Relaxed structures: P4mm PbTiO3(100) on P-4m2 AlGaAs2(100) [zincblende (110)]

3 cells of PbTiO3(100) on 2 of AlGaAs2(100), with [001] along [010]; the film is strained by −2.9% and −3.3% in the plane and +2.7% along its normal. The learned potential PET-MAD placed the film on the substrate, for up to three pairs of terminations. DFT then relaxed up to 6 Å on each side of the interface, with the rest of the substrate held and the rest of the film rigid, and the same atoms of each slab alone.

The interface (12 Al, 24 As, 12 Ga, 45 O, 15 Pb and 15 Ti atoms), relaxed in r2SCAN+rVV10:
123
Lattice="3.9959 0 0 0 11.3438 0 0 0 56" pbc="T T F"
As 1.995 4.082 6.645
As 1.995 9.754 6.645
Ga 3.993 5.254 7.337
Ga 3.993 10.925 7.337
Al 1.998 2.847 8.776
Al 1.998 8.518 8.776
As 3.994 1.431 8.894
As 3.994 7.103 8.894
As 2.001 4.216 10.849
As 2.001 9.888 10.849
Ga 0.004 5.654 10.892
Ga 0.004 11.325 10.892
As 0 1.421 12.87
Al 1.998 2.836 12.87
As 0 7.093 12.87
Al 1.998 8.508 12.87
Ga 0 0 14.868
As 1.998 4.251 14.868
Ga 0 5.672 14.868
As 1.998 9.923 14.868
As 0 1.421 16.866
Al 1.998 2.836 16.866
As 0 7.093 16.866
Al 1.998 8.508 16.866
Ga 0 0 18.864
As 1.998 4.251 18.864
Ga 0 5.672 18.864
As 1.998 9.923 18.864
As 0 1.421 20.862
Al 1.998 2.836 20.862
As 0 7.093 20.862
Al 1.998 8.508 20.862
Ga 0 0 22.86
As 1.998 4.251 22.86
Ga 0 5.672 22.86
As 1.998 9.923 22.86
Al 1.996 2.751 24.82
As 3.993 7.218 24.759
As 3.994 1.326 24.911
Al 1.995 8.618 24.953
Ga 3.99 5.669 26.574
As 1.993 4.289 26.685
Ga 3.988 11.343 27.028
As 1.991 9.865 27.153
As 3.995 6.747 28.735
Al 1.993 3.099 28.808
As 0.004 1.665 28.854
Al 1.992 8.105 29.011
O 2.009 4.374 30.122
Ti 3.91 4.786 30.602
O 1.989 8.455 30.803
O 0.003 10.397 31.287
Ti 3.792 1.115 31.395
Ti 3.959 8.642 31.394
O 2.029 1.025 31.511
O 0.017 3.026 31.5
O 3.961 6.241 31.527
O 0.065 8.476 33.184
Pb 1.663 2.971 33.285
O 0.105 0.963 33.422
Pb 1.651 6.493 33.44
Pb 1.803 10.615 33.414
O 0.126 4.724 33.634
O 2.065 0.91 35.386
Ti 3.866 1.006 35.423
Ti 3.846 4.753 35.448
O 0.161 6.692 35.407
O 2.075 8.533 35.359
O 0.152 10.403 35.363
O 0.134 2.831 35.494
O 2.046 4.791 35.523
Ti 3.852 8.549 35.48
O 0.102 0.946 37.435
Pb 1.736 2.925 37.436
O 0.102 4.727 37.435
Pb 1.736 6.706 37.436
O 0.102 8.508 37.435
Pb 1.736 10.488 37.436
O 2.07 0.915 39.437
Ti 3.856 1 39.436
O 0.147 2.85 39.433
O 2.07 4.696 39.437
Ti 3.856 4.781 39.436
O 0.147 6.631 39.433
O 2.07 8.477 39.437
Ti 3.856 8.563 39.436
O 0.147 10.413 39.433
O 0.102 0.946 41.436
Pb 1.736 2.925 41.437
O 0.102 4.727 41.436
Pb 1.736 6.706 41.437
O 0.102 8.508 41.436
Pb 1.736 10.488 41.437
O 2.07 0.915 43.437
Ti 3.856 1 43.437
O 0.147 2.85 43.434
O 2.07 4.696 43.437
Ti 3.856 4.781 43.437
O 0.147 6.631 43.434
O 2.07 8.477 43.437
Ti 3.856 8.563 43.437
O 0.147 10.413 43.434
O 0.109 0.959 45.416
Pb 1.721 2.891 45.398
O 0.109 4.74 45.416
Pb 1.721 6.672 45.398
O 0.109 8.521 45.416
Pb 1.721 10.454 45.398
O 0.183 2.858 47.436
O 0.183 6.64 47.436
O 0.183 10.421 47.436
O 2.059 0.961 47.458
Ti 3.842 0.971 47.467
O 2.059 4.742 47.458
Ti 3.842 4.753 47.467
O 2.059 8.523 47.458
Ti 3.842 8.534 47.467
O 0.128 0.967 49.355
Pb 1.561 2.862 49.364
O 0.128 4.748 49.355
Pb 1.561 6.644 49.364
O 0.128 8.529 49.355
Pb 1.561 10.425 49.364

The strained slab of P4mm PbTiO3(100) alone (45 O, 15 Pb and 15 Ti atoms), relaxed in r2SCAN+rVV10:
75
Lattice="3.9959 0 0 0 11.3438 0 0 0 32" pbc="T T F"
O 0.093 2.864 6.999
O 0.092 6.646 7.003
O 0.093 10.427 7.001
O 2.064 0.974 7.181
Ti 3.862 0.978 7.237
O 2.064 4.755 7.181
Ti 3.862 4.757 7.237
O 2.064 8.535 7.18
Ti 3.863 8.54 7.237
Pb 1.819 6.654 8.95
Pb 1.819 2.872 8.957
Pb 1.819 10.435 8.953
O 0.047 0.973 9.08
O 0.047 4.752 9.08
O 0.047 8.535 9.08
O 2.057 0.969 11.092
Ti 3.844 0.986 11.117
O 0.122 2.864 11.084
O 2.057 4.749 11.092
Ti 3.844 4.768 11.117
O 0.122 6.645 11.083
O 2.057 8.53 11.093
Ti 3.844 8.549 11.117
O 0.122 10.427 11.084
O 0.093 0.949 13.075
Pb 1.727 2.928 13.076
O 0.093 4.73 13.075
Pb 1.727 6.71 13.076
O 0.093 8.512 13.075
Pb 1.727 10.491 13.076
O 2.06 0.918 15.077
Ti 3.847 1.004 15.076
O 0.138 2.853 15.073
O 2.06 4.699 15.077
Ti 3.847 4.785 15.076
O 0.138 6.635 15.073
O 2.06 8.481 15.077
Ti 3.847 8.566 15.076
O 0.138 10.416 15.073
O 0.093 0.949 17.076
Pb 1.727 2.928 17.077
O 0.093 4.73 17.076
Pb 1.727 6.71 17.077
O 0.093 8.512 17.076
Pb 1.727 10.491 17.077
O 2.06 0.918 19.077
Ti 3.847 1.004 19.076
O 0.138 2.853 19.073
O 2.06 4.699 19.077
Ti 3.847 4.785 19.076
O 0.138 6.635 19.073
O 2.06 8.481 19.077
Ti 3.847 8.566 19.076
O 0.138 10.416 19.073
Pb 1.711 2.894 21.038
Pb 1.711 6.676 21.038
Pb 1.711 10.457 21.038
O 0.1 0.962 21.056
O 0.1 4.743 21.056
O 0.1 8.524 21.056
O 2.05 0.964 23.098
Ti 3.832 0.975 23.107
O 0.173 2.862 23.076
O 2.05 4.745 23.098
Ti 3.832 4.756 23.107
O 0.173 6.643 23.076
O 2.05 8.527 23.098
Ti 3.832 8.537 23.107
O 0.173 10.424 23.076
O 0.118 0.97 24.995
Pb 1.551 2.866 25.004
O 0.118 4.751 24.995
Pb 1.551 6.647 25.004
O 0.118 8.532 24.995
Pb 1.551 10.428 25.004

The interface (12 Al, 24 As, 12 Ga, 45 O, 15 Pb and 15 Ti atoms), relaxed in r2SCAN+rVV10:
123
Lattice="3.9959 0 0 0 11.3438 0 0 0 57.6" pbc="T T F"
As 1.995 4.082 7.233
As 1.995 9.754 7.233
Ga 3.993 5.254 7.925
Ga 3.993 10.925 7.925
Al 1.998 2.847 9.364
Al 1.998 8.518 9.364
As 3.994 1.431 9.482
As 3.994 7.103 9.482
As 2.001 4.216 11.437
As 2.001 9.888 11.437
Ga 0.004 5.654 11.48
Ga 0.004 11.325 11.48
As 0 1.421 13.459
Al 1.998 2.836 13.459
As 0 7.093 13.459
Al 1.998 8.508 13.459
Ga 0 0 15.456
As 1.998 4.251 15.456
Ga 0 5.672 15.456
As 1.998 9.923 15.456
As 0 1.421 17.454
Al 1.998 2.836 17.454
As 0 7.093 17.454
Al 1.998 8.508 17.454
Ga 0 0 19.452
As 1.998 4.251 19.452
Ga 0 5.672 19.452
As 1.998 9.923 19.452
As 0 1.421 21.45
Al 1.998 2.836 21.45
As 0 7.093 21.45
Al 1.998 8.508 21.45
Ga 0 0 23.448
As 1.998 4.251 23.448
Ga 0 5.672 23.448
As 1.998 9.923 23.448
Al 1.994 2.782 25.42
As 3.994 7.17 25.388
As 3.991 1.363 25.474
Al 1.996 8.577 25.512
As 1.992 4.277 27.329
Ga 3.989 5.652 27.262
Ga 3.99 11.313 27.519
As 1.991 9.881 27.647
As 3.971 6.957 29.304
As 0.01 1.556 29.4
Al 2.009 3.013 29.405
Al 1.971 8.284 29.61
O 2.025 4.005 30.883
O 1.968 8.78 31.291
Pb 3.991 5.308 31.519
Pb 3.954 2.032 32.117
Pb 3.879 9.792 32.095
O 2.026 0.643 32.408
O 2.098 6.106 33.973
O 0.085 8.058 33.995
Ti 1.916 0.43 34.19
O 2.126 9.862 34.215
Ti 1.872 7.935 34.337
O 0.046 0.46 34.389
O 2.082 2.423 34.402
O 0.063 4.281 34.497
Ti 1.865 4.277 34.519
Pb 3.824 2.211 36.19
O 2.023 7.928 36.197
Pb 3.752 9.991 36.191
O 2.097 0.421 36.339
O 2.061 4.413 36.346
Pb 3.841 6.094 36.345
Ti 1.861 0.429 38.306
O 0.074 0.514 38.307
O 2.147 2.36 38.303
Ti 1.861 4.21 38.306
O 0.074 4.295 38.307
O 2.147 6.142 38.303
Ti 1.861 7.992 38.306
O 0.074 8.077 38.307
O 2.147 9.923 38.303
O 2.102 0.483 40.305
Pb 3.736 2.285 40.307
O 2.102 4.265 40.305
Pb 3.736 6.067 40.307
O 2.102 8.046 40.305
Pb 3.736 9.848 40.307
Ti 1.861 0.429 42.306
O 0.074 0.514 42.307
O 2.147 2.36 42.303
Ti 1.861 4.21 42.306
O 0.074 4.295 42.307
O 2.147 6.142 42.303
Ti 1.861 7.992 42.306
O 0.074 8.077 42.307
O 2.147 9.923 42.303
O 2.102 0.483 44.306
Pb 3.736 2.285 44.307
O 2.102 4.265 44.306
Pb 3.736 6.067 44.307
O 2.102 8.046 44.306
Pb 3.736 9.848 44.307
Ti 1.859 0.444 46.263
O 0.074 0.47 46.287
O 2.136 2.353 46.289
Ti 1.859 4.225 46.263
O 0.074 4.251 46.287
O 2.136 6.134 46.289
O 0.074 8.033 46.287
Ti 1.859 8.006 46.263
O 2.136 9.915 46.289
O 2.062 0.463 48.292
O 2.062 4.244 48.292
O 2.062 8.026 48.292
Pb 3.809 2.332 48.411
Pb 3.809 6.113 48.411
Pb 3.809 9.894 48.411
Ti 1.867 0.448 50.139
Ti 1.867 4.229 50.139
Ti 1.867 8.011 50.139
O 0.073 0.461 50.206
O 0.073 4.242 50.206
O 0.073 8.023 50.206
O 2.093 2.352 50.384
O 2.093 6.133 50.384
O 2.093 9.914 50.384

The strained slab of P4mm PbTiO3(100) alone (45 O, 15 Pb and 15 Ti atoms), relaxed in r2SCAN+rVV10:
75
Lattice="3.9959 0 0 0 11.3438 0 0 0 32" pbc="T T F"
O 2.108 0.455 7.004
Pb 3.55 2.336 6.994
O 2.108 4.236 7.004
Pb 3.549 6.116 6.994
O 2.108 8.017 7.004
Pb 3.55 9.898 6.994
O 0.048 0.462 8.901
Ti 1.839 0.451 8.894
O 2.17 2.346 8.923
O 0.048 4.243 8.901
Ti 1.839 4.232 8.895
O 2.17 6.127 8.923
O 0.048 8.025 8.901
Ti 1.839 8.014 8.894
O 2.17 9.908 8.924
O 2.094 0.464 10.945
O 2.094 4.246 10.944
O 2.094 8.027 10.944
Pb 3.719 2.314 10.962
Pb 3.719 6.096 10.962
Pb 3.719 9.877 10.962
Ti 1.85 0.422 12.925
O 0.064 0.507 12.926
O 2.137 2.354 12.922
Ti 1.85 4.204 12.925
O 0.064 4.289 12.926
O 2.137 6.135 12.922
Ti 1.85 7.985 12.925
O 0.064 8.07 12.926
O 2.137 9.916 12.922
O 2.092 0.477 14.925
Pb 3.726 2.279 14.926
O 2.092 4.258 14.925
Pb 3.726 6.06 14.926
O 2.092 8.039 14.925
Pb 3.726 9.841 14.926
Ti 1.85 0.422 16.925
O 0.064 0.507 16.926
O 2.137 2.354 16.922
Ti 1.85 4.204 16.925
O 0.064 4.289 16.926
O 2.137 6.135 16.922
Ti 1.85 7.985 16.925
O 0.064 8.07 16.926
O 2.137 9.916 16.922
O 2.092 0.477 18.925
Pb 3.726 2.279 18.926
O 2.092 4.258 18.925
Pb 3.726 6.06 18.926
O 2.092 8.039 18.925
Pb 3.726 9.841 18.926
Ti 1.848 0.437 20.883
O 0.063 0.463 20.906
O 2.126 2.346 20.908
O 0.063 4.245 20.906
Ti 1.848 4.218 20.883
O 2.126 6.127 20.908
O 0.063 8.026 20.906
Ti 1.848 7.999 20.883
O 2.126 9.908 20.908
O 2.052 0.456 22.911
O 2.052 4.238 22.911
O 2.052 8.019 22.911
Pb 3.799 2.325 23.03
Pb 3.799 6.106 23.03
Pb 3.799 9.887 23.03
Ti 1.857 0.441 24.758
O 0.062 0.454 24.825
O 0.062 4.235 24.825
Ti 1.857 4.223 24.758
O 0.062 8.017 24.825
Ti 1.857 8.004 24.758
O 2.083 2.345 25.003
O 2.083 6.126 25.003
O 2.083 9.908 25.003

The interface (12 Al, 24 As, 12 Ga, 45 O, 15 Pb and 15 Ti atoms), relaxed in r2SCAN+rVV10:
123
Lattice="3.9959 0 0 0 11.3438 0 0 0 56" pbc="T T F"
As 3.987 1.241 6.676
As 3.987 6.913 6.676
Al 1.989 2.427 7.333
Al 1.989 8.099 7.333
Ga 0 0.022 8.824
Ga 0 5.694 8.824
As 1.997 4.26 8.916
As 1.997 9.932 8.916
As 3.993 1.405 10.89
Al 1.996 2.828 10.916
As 3.993 7.076 10.89
Al 1.996 8.499 10.916
Ga 0 0 12.901
As 1.998 4.251 12.901
Ga 0 5.672 12.901
As 1.998 9.923 12.901
As 0 1.421 14.899
Al 1.998 2.836 14.899
As 0 7.093 14.899
Al 1.998 8.508 14.899
Ga 0 0 16.897
As 1.998 4.251 16.897
Ga 0 5.672 16.897
As 1.998 9.923 16.897
As 0 1.421 18.895
Al 1.998 2.836 18.895
As 0 7.093 18.895
Al 1.998 8.508 18.895
Ga 0 0 20.893
As 1.998 4.251 20.893
Ga 0 5.672 20.893
As 1.998 9.923 20.893
As 0 1.421 22.891
Al 1.998 2.836 22.891
As 0 7.093 22.891
Al 1.998 8.508 22.891
As 1.997 4.337 24.829
Ga 0.002 11.267 24.828
As 1.999 9.832 24.944
Ga 3.994 5.74 24.955
As 3.992 1.563 26.662
Al 1.994 2.94 26.8
Al 1.993 8.384 26.99
As 3.991 6.962 27.122
Ga 0.005 11.197 28.276
As 2.004 10.014 28.824
As 2.006 3.918 29.001
Ga 0.007 5.326 29.122
O 0.045 6.245 30.843
O 2.053 0.721 31.372
Ti 1.816 2.595 31.449
O 2.066 8.224 31.42
O 0.036 2.624 31.485
Ti 1.846 6.385 31.543
O 0.032 10.149 31.522
Ti 1.803 10.123 31.485
O 2.057 4.53 31.705
Pb 3.748 0.717 33.246
O 2.054 2.549 33.435
Pb 3.753 4.384 33.391
O 1.953 6.477 33.38
Pb 3.72 8.371 33.45
O 2.047 10.145 33.43
O 0.022 2.607 35.411
Ti 1.817 2.595 35.409
O 2.086 4.5 35.387
O 0.014 6.391 35.415
Ti 1.8 6.39 35.439
O 2.094 8.273 35.423
O 0.017 10.129 35.398
Ti 1.814 10.191 35.434
O 2.084 0.702 35.451
Pb 3.684 0.774 37.406
O 2.05 2.576 37.405
Pb 3.684 4.555 37.406
O 2.05 6.357 37.405
Pb 3.684 8.337 37.406
O 2.05 10.139 37.405
O 2.095 0.699 39.403
O 0.022 2.545 39.407
Ti 1.808 2.63 39.406
O 2.095 4.48 39.403
O 0.022 6.326 39.407
Ti 1.808 6.412 39.406
O 2.095 8.262 39.403
O 0.022 10.108 39.407
Ti 1.808 10.193 39.406
Pb 3.684 0.774 41.407
O 2.05 2.576 41.406
Pb 3.684 4.555 41.407
O 2.05 6.357 41.406
Pb 3.684 8.337 41.407
O 2.05 10.139 41.406
O 2.095 0.699 43.404
O 0.022 2.545 43.407
Ti 1.808 2.63 43.407
O 2.095 4.48 43.404
O 0.022 6.326 43.407
Ti 1.808 6.412 43.407
O 2.095 8.262 43.404
O 0.022 10.108 43.407
Ti 1.808 10.193 43.407
Pb 3.669 0.74 45.368
O 2.058 2.589 45.386
Pb 3.669 4.521 45.368
O 2.058 6.37 45.386
Pb 3.669 8.303 45.368
O 2.058 10.151 45.386
O 2.131 0.708 47.406
O 0.011 2.591 47.428
Ti 1.794 2.602 47.437
O 2.131 4.489 47.406
O 0.011 6.372 47.428
Ti 1.794 6.383 47.437
O 2.131 8.27 47.406
O 0.011 10.153 47.428
Ti 1.794 10.164 47.437
Pb 3.509 0.711 49.334
O 2.076 2.597 49.325
Pb 3.509 4.492 49.334
O 2.076 6.378 49.325
Pb 3.509 8.274 49.334
O 2.076 10.159 49.325
